Relaxed structures from a DFT study of interstitial H in amorphous InGaZnO4 of low density (5.53 g/cm³)

They can include metastable forms and reference structures, such as a clean host or a free molecule. Learned potentials proposed many of the starting structures, and made any amorphous part.

A periodic cell (Ga24HIn24O96Zn24, charge +1), relaxed in r2SCAN:
169
Lattice="12.9385 0 0 0 12.9385 0 0 0 12.9385" pbc="T T T"
O 9.198 11.664 0.004
O 10.404 4.269 0.06
O 1.049 8.076 0.289
Ga 7.433 11.196 0.355
O 4.03 9.839 0.546
Ga 3.031 0.432 0.591
O 9.702 7.24 0.564
O 5.594 2.233 0.712
O 1.217 0.019 0.797
Ga 9.465 0.437 0.817
O 7.445 5.088 0.81
O 2.091 5.24 0.845
Zn 0.67 1.847 0.928
O 2.752 2.271 1.185
O 5.558 7.268 1.206
O 11.284 0.124 1.337
O 12.764 3.461 1.312
In 12.784 11.431 1.373
In 3.909 6.017 1.538
O 7.707 0.187 1.594
Zn 10.779 8.308 1.556
Zn 6.267 3.829 1.658
O 1.708 10.234 1.693
O 4.262 12.601 1.653
In 10.796 3.562 1.982
H 6.152 7.387 1.988
Ga 0.798 4.82 2.098
In 8.573 6.298 2.101
O 7.123 10.559 2.077
O 11.89 9.598 2.166
In 5.814 0.888 2.448
In 1.065 8.229 2.387
In 3.712 10.738 2.436
O 9.724 1.868 2.542
O 12.875 6.395 2.548
O 4.574 4.371 2.748
Ga 3.192 3.073 2.85
O 2.96 7.369 2.817
O 9.191 4.535 3.004
O 6.852 2.728 3.231
Zn 11.02 0.318 3.271
O 10.248 7.207 3.274
O 7.195 7.484 3.256
Zn 7.941 12.021 3.251
Ga 6.781 9.325 3.374
O 1.687 3.913 3.481
O 4.226 1.801 3.686
Ga 8.63 2.905 3.709
O 12.55 11.744 3.668
O 11.797 4.221 3.751
O 4.959 9.506 3.822
Ga 11.587 6.049 3.873
Ga 12.103 9.995 4.006
Zn 4.083 7.703 4.241
O 6.347 12.72 4.154
O 0.566 8.855 4.297
O 3.384 11.689 4.288
O 9.58 12.328 4.293
Ga 3.233 0.539 4.648
O 1.506 1.171 4.573
Zn 9.434 8.302 4.631
O 8.082 9.842 4.573
In 0.208 2.882 4.701
In 5.582 3.542 4.733
O 11.728 1.284 4.883
Zn 6.987 6.668 5.239
O 10.745 9.723 5.22
O 7.117 4.773 5.394
O 9.013 2.533 5.459
Zn 4.483 10.619 5.495
Ga 9.159 11.003 5.547
In 0.203 12.676 5.519
O 12.01 6.514 5.588
O 3.78 3.78 5.681
O 5.174 7.155 5.66
Zn 0.697 7.642 5.783
O 8.603 7.32 6.032
In 6.26 0.277 6.15
In 10.048 0.854 6.155
O 2.483 6.937 6.16
Zn 2.608 5.077 6.306
O 3.936 0.778 6.358
O 6.175 2.35 6.494
O 12.888 3.88 6.521
O 1.605 11.501 6.575
O 8.314 12.574 6.593
O 11.424 11.954 6.789
In 8.125 3.769 6.928
O 5.549 11.375 6.907
Ga 11.752 5.321 6.954
Ga 4.053 7.498 7.074
O 3.893 9.36 7.134
O 0.218 8.781 7.258
O 9.129 10.158 7.276
O 0.604 0.94 7.419
In 11.397 9.884 7.378
In 4.215 2.739 7.454
Ga 8.777 8.291 7.523
O 10.129 4.761 7.601
In 2.518 0.053 7.749
Zn 12.501 2.555 7.856
In 1.877 9.941 7.873
O 10.868 1.477 8.032
O 2.569 4.248 8.07
O 10.505 8.102 8.222
Zn 8.217 11.577 8.26
O 12.777 5.943 8.379
Ga 4.92 10.508 8.494
O 8.137 2.435 8.617
O 4.482 6.734 8.733
O 7.391 8.112 8.667
In 12.229 12.725 8.698
O 7.714 5.033 8.798
O 3.277 11.376 8.941
O 3.297 1.525 8.97
O 5.234 3.777 9.011
Ga 1.125 4.845 9.04
Zn 0.23 7.707 8.984
O 12.598 10.669 9.118
Zn 6.442 6.474 9.211
O 2.049 8.383 9.211
Ga 9.534 5.06 9.342
O 6.56 11.155 9.352
O 0.232 3.31 9.614
Ga 6.865 3.274 9.655
In 9.637 1.53 9.801
Zn 3.744 4.686 9.8
O 8.62 12.595 9.879
Ga 3.619 7.911 9.996
O 4.948 9.242 9.958
O 0.984 0.014 10.092
Ga 10.427 8.189 10.084
O 2.163 5.74 10.293
In 7.295 9.287 10.341
O 10.12 3.566 10.389
O 11.079 0.105 10.481
O 6.304 1.461 10.453
In 1.687 1.95 10.46
O 9.869 6.466 10.501
O 9.422 9.686 10.451
Ga 6.88 12.615 10.48
Zn 4.441 1.605 10.593
O 12.208 8.369 10.606
Zn 2.567 11.847 10.724
Ga 12.892 10.072 10.894
O 3.269 3.16 11.097
O 6.328 6.987 11.19
Zn 10.018 11.45 11.22
O 7.174 4.001 11.334
O 1.726 10.283 11.419
In 11.953 3.649 11.536
Zn 12.598 0.049 11.73
O 3.274 0.427 11.706
O 12.506 5.603 11.794
O 3.369 7.752 11.843
O 0.117 1.95 11.964
In 1.459 6.387 12.116
Zn 8.825 3.582 12.21
Ga 6.431 5.478 12.227
O 12.116 11.126 12.208
O 6.449 12.377 12.217
Zn 10.723 6.174 12.304
O 7.019 9.623 12.328
O 8.894 1.617 12.357
In 5.289 8.524 12.478
Zn 6.935 1.339 12.607
O 4.748 5.002 12.81
Zn 3.963 3.26 12.871
Ga 2.344 9.376 12.889

A periodic cell (Ga24HIn24O96Zn24, charge +1), relaxed in HSE06:
169
Lattice="12.9385 0 0 0 12.9385 0 0 0 12.9385" pbc="T T T"
O 10.409 4.252 0.056
O 1.088 8.051 0.297
Ga 7.434 11.162 0.331
Ga 3.023 0.42 0.59
O 9.717 7.223 0.585
O 4.03 9.813 0.556
O 5.596 2.221 0.735
O 1.209 0.019 0.804
Ga 9.457 0.414 0.811
O 7.423 5.101 0.836
Zn 0.691 1.864 0.912
O 2.087 5.235 0.861
O 2.754 2.257 1.197
O 11.258 0.099 1.345
O 12.758 3.455 1.333
O 5.52 7.267 1.251
In 12.78 11.433 1.367
O 7.705 0.202 1.602
In 3.901 5.986 1.573
Zn 10.781 8.306 1.577
O 4.261 12.596 1.647
Zn 6.259 3.822 1.679
O 1.707 10.226 1.684
In 10.793 3.566 1.982
H 6.15 7.362 2.003
Ga 0.791 4.811 2.112
In 8.582 6.293 2.101
O 7.162 10.543 2.055
O 11.886 9.617 2.16
In 1.089 8.222 2.385
In 3.699 10.744 2.421
In 5.803 0.885 2.461
O 9.738 1.884 2.562
O 12.892 6.397 2.557
O 4.565 4.352 2.772
O 2.959 7.345 2.834
Ga 3.188 3.057 2.865
O 9.191 4.536 2.999
O 7.21 7.483 3.243
Zn 7.941 12.017 3.239
Zn 11.015 0.315 3.273
O 6.852 2.728 3.257
O 10.255 7.204 3.284
Ga 6.802 9.323 3.354
O 1.679 3.891 3.485
O 4.213 1.783 3.694
Ga 8.636 2.909 3.715
O 11.804 4.231 3.74
O 12.558 11.747 3.676
O 4.98 9.525 3.791
Ga 11.602 6.056 3.875
Ga 12.114 9.998 3.996
O 6.346 12.717 4.147
Zn 4.117 7.737 4.215
O 0.562 8.844 4.279
O 3.383 11.689 4.272
O 9.577 12.332 4.294
O 1.493 1.173 4.599
Zn 9.442 8.307 4.637
O 8.095 9.855 4.552
Ga 3.214 0.531 4.658
In 0.191 2.883 4.701
In 5.595 3.528 4.758
O 11.724 1.286 4.887
O 10.759 9.731 5.215
Zn 6.991 6.663 5.251
O 7.106 4.768 5.436
O 9.012 2.546 5.469
Zn 4.506 10.633 5.466
Ga 9.175 11.003 5.538
In 0.188 12.68 5.523
O 12.02 6.504 5.59
O 5.179 7.175 5.65
O 3.81 3.782 5.708
Zn 0.699 7.648 5.783
O 8.593 7.348 6.039
In 6.272 0.275 6.133
In 10.043 0.862 6.142
O 2.484 6.935 6.184
Zn 2.634 5.078 6.328
O 3.914 0.771 6.364
O 6.164 2.32 6.496
O 12.862 3.87 6.515
O 1.585 11.512 6.58
O 8.318 12.588 6.579
O 11.42 11.957 6.786
In 8.144 3.781 6.942
O 5.559 11.389 6.89
Ga 11.756 5.323 6.961
Ga 4.059 7.511 7.06
O 3.898 9.374 7.098
O 0.224 8.808 7.251
O 9.129 10.171 7.263
O 0.591 0.929 7.433
In 11.403 9.898 7.375
In 4.221 2.721 7.459
Ga 8.781 8.312 7.528
O 10.129 4.779 7.612
In 2.501 0.058 7.744
In 1.907 9.935 7.827
Zn 12.504 2.551 7.857
O 10.861 1.474 8.012
O 2.56 4.241 8.082
O 10.505 8.135 8.222
Zn 8.217 11.595 8.243
O 12.792 5.955 8.371
Ga 4.92 10.535 8.467
O 8.136 2.456 8.622
O 4.488 6.757 8.717
O 7.423 8.113 8.695
In 12.22 12.724 8.695
O 7.714 5.035 8.809
O 3.271 11.383 8.917
O 3.279 1.523 8.963
O 5.227 3.759 9.015
Ga 1.121 4.852 9.048
Zn 0.236 7.73 8.978
O 12.541 10.684 9.13
Zn 6.446 6.49 9.227
O 2.065 8.404 9.186
O 6.561 11.187 9.338
Ga 9.527 5.064 9.351
O 0.234 3.314 9.613
Ga 6.858 3.275 9.666
In 9.645 1.538 9.764
Zn 3.727 4.659 9.803
O 4.968 9.26 9.899
O 8.624 12.618 9.86
Ga 3.636 7.94 9.972
O 0.977 0.025 10.092
Ga 10.417 8.206 10.08
O 2.157 5.73 10.309
In 7.269 9.328 10.323
In 1.678 1.953 10.45
O 10.128 3.56 10.383
O 11.074 0.127 10.466
O 6.294 1.461 10.455
O 9.885 6.474 10.493
O 9.399 9.691 10.451
Ga 6.894 12.636 10.471
Zn 4.426 1.58 10.584
O 12.197 8.384 10.598
Zn 2.554 11.843 10.707
Ga 12.881 10.084 10.89
O 3.262 3.136 11.106
O 6.293 6.959 11.213
Zn 10.013 11.461 11.204
O 7.182 4.001 11.339
O 1.713 10.282 11.42
In 11.952 3.652 11.53
Zn 12.59 0.062 11.717
O 3.275 0.405 11.711
O 12.515 5.588 11.81
O 3.382 7.779 11.809
O 0.119 1.967 11.957
In 1.466 6.365 12.128
Zn 8.838 3.55 12.197
Ga 6.423 5.455 12.244
O 12.118 11.14 12.206
O 6.468 12.356 12.201
Zn 10.717 6.162 12.298
O 6.99 9.6 12.308
O 8.886 1.602 12.376
In 5.289 8.483 12.507
Zn 6.935 1.303 12.643
Zn 3.961 3.244 12.88
O 4.748 4.983 12.851
Ga 2.352 9.366 12.872
O 9.186 11.654 12.928

A periodic cell (Ga24HIn24O96Zn24, net moment 1 μB), relaxed in r2SCAN:
169
Lattice="12.9385 0 0 0 12.9385 0 0 0 12.9385" pbc="T T T"
O 9.207 11.627 0.043
O 10.428 4.236 0.08
O 4.824 5.008 0.066
O 1.034 8.084 0.269
Ga 7.433 11.15 0.374
O 4.015 9.872 0.495
Ga 3.096 0.525 0.605
O 9.689 7.21 0.578
O 1.277 0.018 0.841
O 5.616 2.088 0.805
O 7.471 5.001 0.821
O 2.205 5.228 0.84
Ga 9.427 0.375 0.946
Zn 0.63 1.789 0.975
O 2.735 2.329 1.213
O 12.816 3.45 1.347
O 11.3 0.098 1.377
O 5.616 7.539 1.368
In 12.792 11.438 1.381
Zn 6.186 3.739 1.597
Zn 10.749 8.287 1.594
In 4.067 6.144 1.685
O 1.674 10.22 1.666
O 4.264 12.603 1.664
O 7.752 12.845 1.803
In 10.837 3.548 2.01
O 6.931 10.309 1.956
Ga 0.865 4.819 2.104
In 8.56 6.244 2.111
O 11.886 9.586 2.169
In 1.015 8.237 2.366
In 3.631 10.751 2.397
In 5.886 0.789 2.502
O 9.739 1.844 2.53
O 12.886 6.368 2.514
Ga 6.308 8.744 2.645
O 4.605 4.343 2.786
Ga 3.229 3.047 2.897
O 2.865 7.345 2.866
O 9.22 4.503 3.017
Zn 11.033 0.278 3.312
O 6.879 2.664 3.263
O 10.269 7.215 3.286
Zn 7.766 11.573 3.35
O 7.45 7.483 3.408
O 1.735 3.935 3.513
O 4.271 1.775 3.712
Ga 8.653 2.87 3.702
O 4.854 9.4 3.687
O 12.581 11.725 3.683
O 11.818 4.229 3.774
Ga 11.596 6.066 3.875
H 4.927 6.228 3.962
Ga 12.094 9.98 4.02
O 0.573 8.85 4.291
O 3.41 11.677 4.274
O 6.21 12.52 4.255
Zn 3.958 7.672 4.378
Zn 9.159 8.405 4.434
O 9.636 12.438 4.43
O 8.112 10.066 4.527
O 1.558 1.178 4.595
Ga 3.276 0.511 4.67
In 0.244 2.894 4.712
In 5.623 3.531 4.733
O 11.789 1.306 4.885
Zn 5.012 10.823 5.097
O 10.767 9.701 5.242
Zn 7.027 6.696 5.299
O 9.051 2.569 5.462
O 7.097 4.799 5.461
In 0.238 12.679 5.524
O 12.093 6.487 5.585
Ga 9.261 11.02 5.582
O 3.82 3.787 5.693
O 5.268 7.323 5.774
Zn 0.741 7.65 5.772
O 8.661 7.386 6.009
In 10.069 0.866 6.13
O 2.586 6.966 6.081
In 6.325 0.285 6.227
Zn 2.628 5.087 6.271
O 3.968 0.775 6.39
O 6.201 2.352 6.505
O 12.917 3.887 6.538
O 1.598 11.511 6.631
O 8.334 12.64 6.695
O 11.478 11.94 6.803
In 8.152 3.774 6.935
O 5.592 11.331 6.856
Ga 11.768 5.325 6.957
Ga 4.093 7.498 7.162
O 0.276 8.753 7.269
O 3.887 9.3 7.333
O 9.188 10.187 7.326
O 0.64 0.956 7.438
In 11.451 9.861 7.36
In 4.23 2.731 7.457
Ga 8.834 8.315 7.51
O 10.146 4.764 7.618
In 2.55 0.055 7.775
Zn 12.518 2.55 7.851
In 1.908 9.945 7.912
O 10.891 1.475 8.011
O 2.572 4.297 8.046
O 10.549 8.095 8.24
Zn 8.269 11.592 8.304
O 12.769 5.938 8.402
Ga 4.928 10.496 8.448
O 8.141 2.422 8.61
O 7.451 8.091 8.675
In 12.264 12.708 8.685
O 7.734 5.014 8.837
O 4.489 6.686 8.811
O 3.308 1.557 8.997
O 5.24 3.749 9.034
Ga 1.118 4.833 9.047
Zn 0.232 7.701 9.005
O 3.326 11.405 8.976
O 12.633 10.651 9.12
Zn 6.494 6.478 9.261
O 2.03 8.392 9.289
O 6.555 11.179 9.326
Ga 9.558 5.045 9.37
O 0.232 3.299 9.623
Ga 6.885 3.263 9.661
Zn 3.761 4.778 9.705
In 9.658 1.514 9.753
O 8.614 12.602 9.945
Ga 3.63 7.951 10.016
O 4.991 9.235 9.996
O 0.999 0.008 10.101
Ga 10.44 8.189 10.098
O 2.138 5.737 10.299
In 7.315 9.328 10.298
O 10.121 3.532 10.405
O 11.092 0.103 10.459
O 6.296 1.456 10.47
In 1.697 1.944 10.46
O 9.904 6.453 10.521
O 9.448 9.697 10.45
Ga 6.856 12.606 10.502
O 12.217 8.367 10.635
Zn 4.449 1.752 10.669
Zn 2.611 11.881 10.756
Ga 12.907 10.075 10.896
O 3.224 3.262 11.082
O 6.316 6.918 11.224
Zn 10.022 11.462 11.256
O 7.186 3.943 11.357
O 1.737 10.313 11.418
In 11.952 3.628 11.543
Zn 12.606 0.047 11.714
O 3.268 0.51 11.71
O 12.526 5.573 11.849
O 3.365 7.738 11.853
O 0.131 1.94 11.986
In 1.465 6.411 12.114
Ga 6.459 5.418 12.245
O 12.126 11.137 12.207
O 6.468 12.363 12.248
Zn 8.81 3.529 12.317
Zn 10.737 6.155 12.338
O 7.035 9.609 12.268
O 8.848 1.583 12.521
In 5.302 8.513 12.467
Zn 6.897 1.347 12.589
Zn 3.403 3.71 12.902
Ga 2.344 9.373 12.865

A periodic cell (Ga24HIn24O96Zn24, net moment 1 μB), relaxed in HSE06:
169
Lattice="12.9385 0 0 0 12.9385 0 0 0 12.9385" pbc="T T T"
O 9.185 11.608 0.034
O 10.43 4.218 0.073
O 4.814 5.003 0.089
O 1.066 8.067 0.265
Ga 7.42 11.116 0.358
O 4.015 9.844 0.508
Ga 3.091 0.513 0.594
O 9.703 7.193 0.596
O 1.27 0.019 0.838
O 5.636 2.075 0.834
O 7.453 5.009 0.844
O 2.197 5.219 0.844
Ga 9.412 0.344 0.952
Zn 0.658 1.809 0.95
O 2.741 2.319 1.205
O 11.268 0.059 1.39
O 12.806 3.445 1.357
O 5.587 7.517 1.406
In 12.791 11.438 1.376
Zn 6.189 3.729 1.625
Zn 10.756 8.282 1.612
In 4.064 6.107 1.73
O 1.673 10.215 1.653
O 4.263 12.596 1.65
O 7.741 12.835 1.812
O 6.941 10.275 1.942
In 10.831 3.543 2.005
Ga 0.857 4.808 2.108
In 8.568 6.239 2.11
O 11.896 9.593 2.166
In 1.037 8.225 2.354
In 3.618 10.759 2.381
In 5.877 0.786 2.514
O 9.747 1.854 2.548
O 12.899 6.368 2.516
Ga 6.302 8.729 2.655
O 4.6 4.329 2.801
Ga 3.233 3.036 2.889
O 2.862 7.319 2.865
O 9.223 4.503 3.009
Zn 11.035 0.279 3.317
O 6.879 2.663 3.298
O 10.279 7.208 3.292
Zn 7.751 11.554 3.338
O 7.461 7.475 3.4
O 1.729 3.909 3.502
O 4.255 1.761 3.708
Ga 8.658 2.876 3.71
O 4.848 9.413 3.679
O 12.596 11.725 3.688
O 11.827 4.232 3.754
Ga 11.609 6.064 3.87
Ga 12.123 9.98 4.011
O 6.206 12.518 4.25
O 0.593 8.84 4.271
O 3.401 11.688 4.25
H 4.918 6.19 4.403
Zn 3.889 7.762 4.394
Zn 9.175 8.398 4.441
O 8.152 10.07 4.51
O 9.652 12.448 4.451
O 1.543 1.182 4.618
Ga 3.257 0.515 4.672
In 0.233 2.894 4.707
In 5.628 3.546 4.748
O 11.791 1.31 4.89
Zn 4.996 10.856 5.086
O 10.802 9.708 5.24
Zn 7.053 6.684 5.288
O 9.058 2.584 5.471
O 7.105 4.79 5.494
In 0.225 12.684 5.527
O 12.098 6.471 5.581
Ga 9.301 11.014 5.565
O 3.838 3.783 5.713
O 5.268 7.297 5.755
Zn 0.726 7.654 5.771
O 8.656 7.412 6.021
In 10.066 0.876 6.12
O 2.59 6.978 6.087
In 6.34 0.292 6.208
Zn 2.654 5.094 6.275
O 3.948 0.774 6.388
O 6.189 2.337 6.5
O 12.896 3.877 6.528
O 1.589 11.52 6.624
O 8.33 12.676 6.691
O 5.597 11.355 6.844
O 11.483 11.943 6.805
In 8.167 3.776 6.947
Ga 11.772 5.323 6.962
Ga 4.1 7.502 7.158
O 0.282 8.781 7.259
O 3.909 9.311 7.267
O 9.193 10.207 7.309
In 11.461 9.878 7.362
O 0.632 0.942 7.452
In 4.239 2.715 7.455
Ga 8.839 8.342 7.515
O 10.148 4.778 7.628
In 2.54 0.058 7.762
Zn 12.527 2.545 7.849
In 1.944 9.937 7.852
O 10.891 1.474 7.993
O 2.565 4.312 8.048
O 10.551 8.132 8.24
Zn 8.265 11.614 8.281
O 12.788 5.955 8.386
Ga 4.931 10.513 8.416
O 8.14 2.443 8.617
O 7.482 8.099 8.699
In 12.258 12.706 8.684
O 7.734 5.016 8.85
O 4.497 6.696 8.799
O 3.318 11.404 8.942
O 3.29 1.557 8.982
O 5.231 3.723 9.041
Zn 0.242 7.727 8.998
Ga 1.117 4.847 9.052
O 12.587 10.666 9.129
O 2.061 8.401 9.233
Zn 6.508 6.497 9.281
O 6.56 11.204 9.314
Ga 9.553 5.046 9.376
O 0.237 3.31 9.617
In 9.667 1.521 9.714
Ga 6.881 3.269 9.672
Zn 3.753 4.776 9.692
O 5.009 9.247 9.915
O 8.618 12.626 9.928
Ga 3.648 7.975 9.995
O 0.992 0.018 10.101
Ga 10.433 8.206 10.094
O 2.133 5.742 10.31
In 7.29 9.363 10.285
O 11.087 0.12 10.444
In 1.688 1.948 10.446
O 10.13 3.523 10.398
O 6.29 1.459 10.481
O 9.919 6.46 10.508
O 9.426 9.7 10.454
Ga 6.868 12.623 10.491
Zn 4.434 1.745 10.649
O 12.212 8.383 10.624
Zn 2.599 11.878 10.729
Ga 12.899 10.089 10.892
O 3.205 3.253 11.077
O 6.284 6.893 11.246
Zn 10.008 11.473 11.245
O 7.194 3.948 11.364
O 1.732 10.308 11.407
In 11.95 3.632 11.535
Zn 12.598 0.059 11.701
O 3.269 0.496 11.703
O 3.379 7.768 11.82
O 12.53 5.561 11.857
O 0.13 1.957 11.971
In 1.466 6.394 12.123
O 12.133 11.149 12.207
O 6.479 12.337 12.228
Zn 8.818 3.494 12.312
Ga 6.448 5.397 12.266
Zn 10.725 6.14 12.328
O 6.995 9.584 12.252
In 5.299 8.466 12.506
Zn 6.889 1.308 12.609
O 8.834 1.567 12.557
Ga 2.352 9.368 12.846
Zn 3.391 3.714 12.893

A periodic cell (Ga24HIn24O96Zn24, charge -1), relaxed in r2SCAN:
169
Lattice="12.9385 0 0 0 12.9385 0 0 0 12.9385" pbc="T T T"
Zn 3.416 3.743 0.022
O 9.223 11.669 0.021
O 10.44 4.239 0.087
O 4.866 5.011 0.166
O 0.999 8.085 0.268
Ga 7.462 11.161 0.338
O 4 9.878 0.477
Ga 3.088 0.497 0.605
O 9.707 7.2 0.566
O 1.258 -0.001 0.806
O 5.602 2.053 0.786
O 7.511 4.956 0.804
Ga 9.435 0.407 0.947
O 2.251 5.234 0.885
Zn 0.623 1.779 0.978
O 2.711 2.29 1.208
O 5.726 7.569 1.249
O 11.308 0.108 1.378
O 12.827 3.445 1.374
In 12.781 11.427 1.372
Zn 6.157 3.716 1.576
Zn 10.755 8.277 1.597
O 1.659 10.217 1.671
O 4.25 12.572 1.668
O 7.758 12.879 1.794
In 4.216 6.149 1.87
O 7.054 10.313 1.923
In 10.851 3.562 2.027
Ga 0.906 4.806 2.115
In 8.575 6.234 2.097
O 11.847 9.614 2.164
In 1.034 8.219 2.379
In 3.626 10.711 2.402
In 5.871 0.774 2.502
O 9.749 1.85 2.527
O 12.909 6.341 2.53
Ga 6.382 8.744 2.55
O 4.571 4.184 2.784
Ga 3.195 2.944 2.915
O 2.88 7.425 2.861
O 9.215 4.497 3.017
Zn 11.035 0.276 3.313
O 6.872 2.644 3.26
O 10.299 7.209 3.284
Zn 7.799 11.586 3.33
O 7.533 7.527 3.37
O 1.725 3.883 3.528
H 5.192 6.416 3.531
O 4.958 9.422 3.611
O 4.25 1.684 3.734
Ga 8.64 2.864 3.693
O 12.57 11.723 3.692
O 11.799 4.221 3.813
Ga 11.618 6.065 3.889
Ga 12.068 9.977 4.014
O 6.226 12.501 4.248
Zn 4.174 7.635 4.288
O 0.522 8.83 4.29
O 3.428 11.61 4.296
Zn 9.15 8.407 4.422
O 9.632 12.446 4.428
O 8.096 10.081 4.538
O 1.558 1.145 4.609
Ga 3.264 0.437 4.703
In 0.24 2.882 4.729
In 5.59 3.56 4.699
O 11.782 1.303 4.893
Zn 5.104 10.789 5.053
O 10.746 9.711 5.245
Zn 6.972 6.711 5.251
O 7.076 4.807 5.441
O 9.043 2.578 5.457
In 0.219 12.67 5.536
O 12.098 6.489 5.601
Ga 9.245 11.03 5.586
O 3.796 3.758 5.705
Zn 0.76 7.653 5.778
O 5.279 7.373 5.851
O 8.628 7.379 5.987
In 10.056 0.879 6.133
In 6.304 0.281 6.217
O 2.526 6.917 6.198
Zn 2.616 5.056 6.303
O 3.962 0.742 6.42
O 6.189 2.352 6.482
O 12.917 3.883 6.553
O 1.58 11.524 6.654
O 8.323 12.649 6.689
O 5.605 11.302 6.842
O 11.457 11.944 6.815
In 8.126 3.788 6.919
Ga 11.765 5.322 6.962
Ga 4.063 7.502 7.159
O 0.254 8.756 7.275
O 9.168 10.188 7.328
O 0.622 0.965 7.444
O 3.837 9.3 7.39
In 11.431 9.859 7.361
In 4.238 2.716 7.463
Ga 8.808 8.309 7.484
O 10.136 4.768 7.61
In 2.525 0.068 7.81
Zn 12.508 2.558 7.874
In 1.876 9.953 7.931
O 10.877 1.484 8.016
O 2.56 4.26 8.083
O 10.523 8.091 8.227
Zn 8.254 11.6 8.295
O 12.747 5.924 8.428
Ga 4.909 10.499 8.44
O 8.134 2.438 8.604
O 7.445 8.089 8.672
In 12.25 12.718 8.692
O 7.726 5.028 8.825
O 4.457 6.689 8.829
O 3.315 1.564 9.023
O 5.238 3.758 9.028
Zn 0.214 7.69 9.006
O 3.321 11.418 8.99
Ga 1.112 4.833 9.069
O 12.619 10.662 9.124
Zn 6.464 6.483 9.249
O 1.976 8.428 9.341
O 6.537 11.193 9.317
Ga 9.55 5.05 9.362
O 0.23 3.295 9.64
Ga 6.885 3.284 9.662
Zn 3.758 4.782 9.708
In 9.646 1.535 9.763
O 8.61 12.615 9.932
Ga 3.597 7.957 10.006
O 4.973 9.239 10.014
O 1.004 0.023 10.095
Ga 10.419 8.191 10.085
O 2.135 5.738 10.314
In 7.317 9.344 10.271
O 10.123 3.546 10.397
O 9.448 9.714 10.435
O 11.092 0.129 10.466
O 6.299 1.468 10.464
In 1.711 1.96 10.488
O 9.905 6.454 10.518
Ga 6.851 12.62 10.489
O 12.189 8.369 10.629
Zn 4.458 1.768 10.706
Zn 2.607 11.879 10.767
Ga 12.899 10.064 10.895
O 3.241 3.276 11.131
O 6.301 6.91 11.206
Zn 10.043 11.469 11.246
O 7.173 3.966 11.354
O 1.714 10.332 11.441
In 11.942 3.627 11.545
Zn 12.618 0.046 11.716
O 3.27 0.506 11.712
O 3.337 7.751 11.843
O 12.554 5.563 11.858
O 0.129 1.944 11.993
In 1.505 6.394 12.16
O 7.034 9.636 12.231
O 12.104 11.137 12.192
O 6.474 12.371 12.236
Ga 6.453 5.442 12.265
Zn 10.771 6.161 12.328
Zn 8.772 3.576 12.384
In 5.284 8.541 12.407
O 8.857 1.618 12.519
Zn 6.916 1.344 12.594
Ga 2.328 9.358 12.868
